Relaxed surfaces of Ba5SrMg2Si4O16 (P3m1)

Miller indices refer to the conventional cell with roughly a = 5.6 Å, c = 14.4 Å. A slab's termination, or an adsorbate's site, needn't be the most stable one. Unless it was free, the lattice is the bulk crystal's, which may come from another functional.

A (0001) slab (10 Ba, 4 Mg, 32 O, 8 Si and 2 Sr atoms), relaxed in r2SCAN with the first 26 atoms held:
56
Lattice="5.5884 0 0 0 9.6793 0 0 0 30.2437" pbc="T T F"
Ba 2.794 1.613 12.772
Ba 0 6.453 12.772
O 0 1.7 12.855
O 1.322 3.99 12.855
O 4.266 3.99 12.855
O 2.794 6.54 12.855
O 1.472 8.829 12.855
O 4.116 8.829 12.855
Si 0 3.226 13.49
Si 2.794 8.066 13.49
O 0 3.226 15.099
O 2.794 8.066 15.099
Ba 0 0 15.163
O 2.794 1.613 15.241
Ba 2.794 4.84 15.163
O 0 6.453 15.241
Si 2.794 1.613 16.836
Si 0 6.453 16.836
O 1.469 0.848 17.454
O 4.12 0.848 17.454
O 2.794 3.144 17.454
Sr 0 3.226 17.506
O 1.325 5.688 17.454
O 4.263 5.688 17.454
O 0 7.983 17.454
Sr 2.794 8.066 17.506
O 2.794 0.947 8.11
O 0 7.003 8.145
Ba 0 9.532 8.152
Si 2.794 1.465 9.636
Si 0 6.548 9.677
O 2.794 3.036 10.127
O 1.436 0.814 10.332
O 4.153 0.814 10.332
Ba 0 3.294 10.27
O 1.295 5.719 10.273
O 4.294 5.719 10.273
Ba 2.794 7.985 10.325
O 0 8.017 10.464
Mg 2.794 4.832 11.445
Mg 0 0.007 11.641
Mg 2.794 4.836 18.618
Mg 0 0.016 18.803
O 2.794 6.53 19.733
O 1.352 4.029 19.89
O 4.237 4.029 19.89
Ba 0 6.548 19.947
O 1.505 8.807 19.946
O 4.083 8.807 19.946
Ba 2.794 1.546 19.997
O 0 1.814 20.083
Si 2.794 7.978 20.538
Si 0 3.379 20.586
O 0 3.889 22.117
Ba 2.794 4.987 22.066
O 2.794 7.51 22.069

A (11-20) slab (20 Ba, 8 Mg, 64 O, 16 Si and 4 Sr atoms), relaxed in r2SCAN with the first 48 atoms held:
112
Lattice="9.6793 0 0 0 14.4437 0 0 0 26.8367" pbc="T T F"
Ba 0 0.001 12.021
O 6.453 0.078 12.021
Si 6.453 1.674 12.021
Sr 3.226 2.343 12.021
O 7.983 2.291 12.021
Mg 0 3.547 12.021
O 1.702 4.808 12.021
Ba 6.453 4.798 12.021
Si 3.226 5.435 12.021
O 3.226 7.037 12.021
Ba 0 7.181 12.021
O 6.453 7.32 12.021
Si 6.453 8.918 12.021
O 7.985 9.536 12.021
Ba 3.226 9.578 12.021
Mg 0 10.842 12.021
O 1.7 12.136 12.021
Ba 6.453 12.053 12.021
Si 3.226 12.771 12.021
O 3.226 14.38 12.021
O 5.688 2.291 13.347
O 3.988 4.808 13.341
O 5.687 9.536 13.348
O 3.99 12.136 13.343
O 0.848 2.291 13.49
O 8.828 4.808 13.496
O 0.847 9.536 13.488
O 8.829 12.136 13.493
Ba 4.84 0.001 14.815
O 1.613 0.078 14.815
Si 1.613 1.674 14.815
O 3.144 2.291 14.815
Sr 8.066 2.343 14.815
Mg 4.84 3.547 14.815
Ba 1.613 4.798 14.815
O 6.542 4.808 14.815
Si 8.066 5.435 14.815
O 8.066 7.037 14.815
Ba 4.84 7.181 14.815
O 1.613 7.32 14.815
Si 1.613 8.918 14.815
O 3.146 9.536 14.815
Ba 8.066 9.578 14.815
Mg 4.84 10.842 14.815
Ba 1.613 12.053 14.815
O 6.54 12.136 14.815
Si 8.066 12.771 14.815
O 8.066 14.38 14.815
O 0.984 9.535 7.899
O 8.704 12.068 7.918
O 0.932 2.284 7.995
O 8.682 4.634 7.956
Ba 1.36 4.853 8.795
Ba 8.348 9.498 8.804
Ba 1.367 12.106 8.787
Sr 8.454 2.262 8.959
O 2.142 0.082 9.145
Si 7.854 5.376 9.113
O 7.662 6.987 9.09
O 2.172 7.326 9.089
Si 1.865 8.919 9.09
Si 7.873 12.732 9.12
Si 1.837 1.669 9.165
O 3.306 2.448 9.242
O 6.336 4.702 9.209
O 3.335 9.711 9.173
O 6.354 12.028 9.194
O 7.685 14.35 9.152
Mg 4.836 3.56 9.549
Mg 4.851 10.848 9.545
Ba 4.858 14.437 9.538
Ba 4.861 7.174 9.56
O 8.715 4.917 10.509
O 0.993 9.371 10.483
O 8.719 12.205 10.499
O 1.004 2.14 10.568
O 5.644 2.25 10.721
O 3.992 4.869 10.694
O 5.69 9.497 10.687
O 3.997 12.176 10.699
O 0.804 2.25 16.116
O 8.832 4.869 16.142
O 8.837 12.176 16.138
O 0.851 9.497 16.15
O 5.843 2.14 16.269
O 3.875 4.917 16.327
O 3.88 12.205 16.338
O 5.833 9.371 16.354
Mg 9.675 3.56 17.288
Ba 0.021 7.174 17.277
Mg 0.011 10.848 17.292
Ba 0.019 14.437 17.299
O 8.146 2.448 17.595
O 1.496 4.702 17.627
O 1.514 12.028 17.642
O 6.982 0.082 17.692
Si 6.677 1.669 17.672
Si 3.014 5.376 17.723
O 2.822 6.987 17.747
O 7.012 7.326 17.748
Si 6.704 8.919 17.747
O 8.174 9.711 17.664
Si 3.034 12.732 17.717
O 2.846 14.35 17.684
Sr 3.614 2.262 17.878
Ba 6.199 4.853 18.042
Ba 3.508 9.498 18.032
Ba 6.207 12.106 18.05
O 5.772 2.284 18.842
O 3.843 4.634 18.881
O 5.824 9.535 18.937
O 3.864 12.068 18.918

A (0001) slab (5 Ba, 2 Mg, 16 O, 4 Si and 1 Sr atoms), relaxed in r2SCAN with the first 11 atoms held:
28
Lattice="5.5884 0 0 -2.7942 4.8397 0 0 0 29.0319" pbc="T T F"
Si 2.794 1.613 11.964
O 1.469 0.848 12.581
O 4.12 0.848 12.581
O 2.794 3.144 12.581
Sr 0 3.226 12.634
Mg 0 0 13.838
Ba 2.794 1.613 15.089
O 0 1.702 15.098
O -1.32 3.988 15.098
O 1.32 3.988 15.098
Si 0 3.226 15.726
Ba 2.794 1.613 7.773
O 0 1.708 8.18
O -1.315 3.986 8.18
O 1.315 3.986 8.18
Si 0 3.226 8.738
Ba 0 0 10.15
O 2.794 1.613 10.367
O 0 3.226 10.372
Ba 0 0 17.283
O 0 3.226 17.345
O 2.794 1.613 17.715
Si 2.794 1.613 19.311
Ba 0 3.226 19.79
O 1.461 0.844 19.887
O 4.127 0.844 19.887
O 2.794 3.152 19.887
Mg 0 0 20.8

A (11-21) slab (20 Ba, 8 Mg, 64 O, 16 Si and 4 Sr atoms), relaxed in r2SCAN with the first 45 atoms held:
112
Lattice="9.6793 0 0 4.8397 14.7115 0 0 0 28.8923" pbc="T T F"
O 8.066 6.379 12.363
Ba 4.84 6.52 12.39
O 11.293 6.656 12.416
Si 11.293 8.225 12.72
O 0.848 1.467 12.762
O 3.146 8.832 12.837
Ba 8.066 8.873 12.845
O 5.688 1.44 12.903
Mg 4.84 10.113 13.085
O 8.828 3.939 13.235
Ba 11.293 11.303 13.315
O 6.54 11.384 13.331
O 3.988 3.909 13.387
Si 8.066 12.008 13.452
O 8.066 13.588 13.757
Ba 4.84 13.651 13.769
O 11.293 13.727 13.784
Si 6.453 0.582 14.087
O 10.526 8.58 14.14
Sr 3.226 1.239 14.214
O 7.983 1.188 14.204
O 5.687 8.553 14.278
Mg 9.679 2.421 14.443
O 8.829 11.133 14.629
Ba 6.453 3.65 14.681
O 1.702 3.659 14.682
Si 3.226 4.275 14.802
O 3.99 11.105 14.776
O 3.226 5.848 15.106
Ba 9.679 5.989 15.133
O 6.453 6.125 15.16
O 5.688 0.936 15.506
Si 6.453 7.694 15.463
O 0.848 0.909 15.646
Ba 3.226 8.342 15.588
O 7.985 8.301 15.58
Mg 9.679 9.583 15.828
O 3.988 3.408 15.978
O 8.828 3.379 16.13
Ba 6.453 10.772 16.059
O 11.379 10.854 16.074
Si 12.906 11.477 16.195
Ba 9.679 13.12 16.513
O 12.906 13.057 16.501
O 6.453 13.196 16.527
O 4.081 5.256 7.979
O 5.835 9.629 8.76
Ba 6.232 5.042 8.917
O 1.639 4.843 9.175
Si 3.169 5.46 9.276
O 13.542 12.22 9.258
Mg 10.099 3.498 9.425
O 7.037 7.248 9.54
O 2.945 7.005 9.733
Ba 3.517 9.48 9.729
Si 6.719 8.823 9.824
Ba 9.78 7.018 10.01
O 8.197 9.558 10.037
O 0.725 1.875 10.245
Ba 6.177 11.951 10.216
O 4.001 4.656 10.523
O 11.179 11.837 10.484
O 8.827 4.428 10.572
Si 12.685 12.563 10.569
Mg 9.693 10.606 10.652
O 12.445 14.132 10.958
O 6.738 14.273 11.067
Si 1.691 1.119 11.346
O 5.851 9.002 11.269
Ba 9.65 14.118 11.413
O 3.173 1.831 11.515
O 10.537 9.052 11.509
Sr 8.202 1.613 11.691
Mg 4.722 3.124 11.785
O 6.557 4.117 11.771
O 13.54 11.752 11.794
Si 8.053 4.784 12.029
O 8.821 11.688 12.02
Ba 1.677 4.204 12.073
Si 1.653 0.074 16.818
O 3.182 0.707 16.864
O 5.652 7.984 16.851
O 10.678 7.82 16.988
Mg 4.955 1.779 17.078
O 6.414 3.187 17.293
O 4 10.62 17.367
Sr 8.082 0.778 17.469
Si 7.943 3.791 17.53
Ba 4.861 5.496 17.532
O 8.668 10.501 17.562
Ba 1.36 3.136 17.747
O 7.83 5.394 17.659
O 2.163 5.552 17.954
O 0.992 0.388 18.275
O 5.61 0.437 18.343
Si 11.524 7.114 18.283
Mg 4.815 9.076 18.25
O 3.323 7.878 18.358
O 8.736 2.974 18.65
Ba 8.324 7.655 18.749
O 6.37 9.983 18.836
O 10.715 12.635 18.863
Ba 4.868 12.707 18.941
Si 7.83 10.756 19.02
Ba 11.013 10.23 19.282
O 7.48 12.316 19.262
Si 11.095 14.094 19.527
O 12.7 14.281 19.534
O 10.65 7.472 19.571
Sr 8.244 14.453 19.71
O 8.707 9.967 20.104
O 10.214 14.362 20.833
